Relaxed structures from a DFT study of an O vacancy in amorphous In-Ga-Zn oxide (In:Ga:Zn = 3:1:2)

They can include metastable forms and reference structures, such as a clean host or a free molecule. Learned potentials proposed many of the starting structures, and made any amorphous part.

A periodic cell (Ga12In36O95Zn24), relaxed in HSE06:
167
Lattice="13.0138 0 0 0 13.0138 0 0 0 13.0138" pbc="T T T"
O 2.153 0.738 0.102
O 12.088 2.791 0.09
O 3.357 3.171 0.349
In 8.601 4.338 0.271
In 5.346 4.236 0.388
O 4.733 9.641 0.444
O 10.772 0.086 0.455
O 4.661 12.873 0.539
O 7.574 12.961 0.45
O 1.986 8.088 0.584
Zn 10.201 9.05 0.657
In 1.362 10.021 0.901
O 6.992 3.101 1.209
Zn 12.017 11.809 1.238
Ga 9.214 12.578 1.22
In 1.118 6.357 1.341
O 12.419 5.068 1.433
O 9.569 10.756 1.352
Zn 10.782 6.106 1.512
Zn 2.912 12.915 1.67
O 4.665 7.192 1.779
O 7.379 8.322 1.751
Zn 6.168 12.714 1.848
Ga 12.346 3.24 1.863
O 9.123 5.191 2.182
In 5.433 9.06 2.242
O 12.591 10.128 2.154
O 2.601 11.096 2.233
In 2.789 3.279 2.334
O 10.335 7.821 2.283
Zn 8.202 10.072 2.421
O 4.86 4.317 2.506
O 0.853 2.659 2.61
O 2.422 5.306 2.571
O 6.438 10.954 2.703
O 10.971 2.685 2.938
O 12.566 12.892 2.87
O 9.149 0.145 2.982
O 3.153 1.275 3.068
Ga 4.737 6.074 3.222
O 0.427 7.098 3.171
In 8.374 7.182 3.22
In 6.378 3.087 3.259
O 6.204 0.903 3.382
In 12.071 8.566 3.43
Zn 1.067 1.002 3.58
In 10.959 0.76 3.794
In 9.772 4.104 3.912
O 6.445 6.389 3.982
O 4.576 9.351 4.108
O 8.232 9.241 4.19
Zn 12.868 11.393 4.153
O 8.108 2.952 4.309
In 2.85 10.684 4.278
In 1.671 6.073 4.457
O 0.789 9.709 4.537
In 4.519 0.838 4.688
In 8.028 0.812 4.669
O 3.723 6.535 4.718
O 9.016 5.952 4.793
In 6.335 10.581 4.809
O 1.623 12.35 4.772
O 5.018 2.963 4.961
O 11.491 4.682 5.063
O 11.091 11.695 5.074
O 10.997 8.366 5.19
O 1.525 4.224 5.32
O 4.541 11.816 5.331
In 9.689 10.141 5.408
O 0.174 1.423 5.463
O 7.939 11.735 5.516
O 9.973 1.337 5.633
Zn 3.223 3.492 5.686
Zn 7.213 5.822 5.666
In 4.421 8.126 5.891
In 10.589 6.359 6.048
O 3.148 1.553 6.086
In 12.757 3.375 6.101
Ga 1.648 0.526 6.231
O 1.162 7.268 6.212
Ga 1.026 9.125 6.245
O 6.677 1.03 6.297
O 2.876 9.659 6.279
O 6.174 9.264 6.432
In 11.169 0.036 6.896
In 5.673 2.688 7.026
O 6.62 4.511 6.963
Zn 9.735 2.654 7.329
O 7.8 6.821 7.294
O 9.285 9.41 7.304
O 3.779 4.186 7.432
O 9.915 4.659 7.372
In 3.884 11.264 7.424
Ga 7.588 8.606 7.471
In 7.404 12.462 7.458
O 12.927 9.662 7.566
O 11.63 2.144 7.707
Ga 0.425 6.525 7.703
O 2.257 12.585 7.703
O 0.132 4.679 7.799
O 11.643 6.943 7.773
O 4.545 7.275 7.765
Zn 5.134 5.497 7.902
O 9.345 12.63 7.973
Zn 11.12 8.897 8.092
O 5.642 11.952 8.347
In 0.084 11.636 8.394
O 1.346 2.222 8.459
In 8.04 5.019 8.544
In 2.095 4.214 8.635
O 8.315 2.833 8.684
O 4.87 1.862 8.75
Zn 2.935 1.196 8.931
In 11.183 5 9.031
O 1.723 6.438 9.039
Zn 3.208 7.703 9.006
O 3.656 9.898 9.021
O 7.135 9.134 9.201
Ga 12.69 2.061 9.28
O 6.055 4.903 9.614
O 11.581 11.173 9.765
Zn 9.984 12.207 9.771
Zn 5.358 0.205 9.876
O 9.393 5.702 9.948
O 10.558 8.661 9.942
O 1.407 11.393 9.932
Zn 4.976 3.269 10.131
In 5.357 9.401 10.22
O 10.115 1.049 10.313
Ga 8.525 1.947 10.263
O 11.94 3.439 10.268
O 3.062 3.696 10.342
In 8.711 9.366 10.468
Ga 2.338 9.896 10.505
O 7.124 0.746 10.602
O 12.152 6.105 10.587
O 0.833 8.822 10.597
O 12.929 0.863 10.685
O 3.513 0.557 10.753
Zn 0.865 6.968 10.903
O 3.462 8.317 10.861
Zn 5.919 6.046 11.097
O 8.904 11.252 11.069
In 12.149 9.848 11.191
O 5.611 11.245 11.235
In 10.386 7.022 11.312
O 5.964 7.904 11.597
Zn 7.351 12.105 11.649
In 1.408 12.638 11.559
In 11.281 1.349 11.929
O 5.357 2.506 11.965
O 8.665 2.715 11.975
Zn 2.713 4.518 11.992
In 12.252 4.579 12.087
O 8.886 8.251 12.226
O 2.697 10.839 12.158
O 1.148 5.576 12.329
O 4.276 5.681 12.278
Ga 3.745 1.496 12.399
O 11.625 8.397 12.575
Zn 7.068 1.745 12.672
O 10.344 5.41 12.705
O 0.081 11.235 12.677
Ga 4.426 11.246 12.661
O 6.996 5.548 12.768
In 3.962 7.72 12.827
Zn 7.277 7.524 13.006
